Relaxed crystal structures

CeAsO (I4/mmm), relaxed in r2SCAN:
{"group": "I4/mmm", "cell": {"a": 4.045, "c": 14.482}, "sites": [["Ce", "4e", 0, 0, 0.1663], ["As", "4c", 0, 0.5, 0], ["O", "4d", 0, 0.5, 0.25]]}

TiOF (P21/c), relaxed in PBEsol:
{"group": "P2_1/c", "cell": {"a": 6.005, "b": 4.656, "c": 5.629, "beta": 122.63}, "sites": [["Ti", "4e", 0.2071, 0.0016, 0.9812], ["O", "4e", 0.1244, 0.2233, 0.2068], ["F", "4e", 0.406, 0.7011, 0.2972]]}

CeSiO (R-3m), relaxed in r2SCAN:
{"group": "R-3m", "cell": {"a": 3.938, "c": 24.99}, "sites": [["Ce", "6c", 0, 0, 0.106], ["Si", "6c", 0, 0, 0.3489], ["O", "6c", 0, 0, 0.2012]]}

PrAsO (Imm2), relaxed in r2SCAN:
{"group": "Imm2", "cell": {"a": 4.07, "b": 14.995, "c": 4.15}, "sites": [["Pr", "4d", 0, 0.1708, 0], ["As", "2a", 0, 0, 0.4922], ["As", "2b", 0, 0.5, 0.6106], ["O", "4d", 0, 0.2484, 0.4991]]}
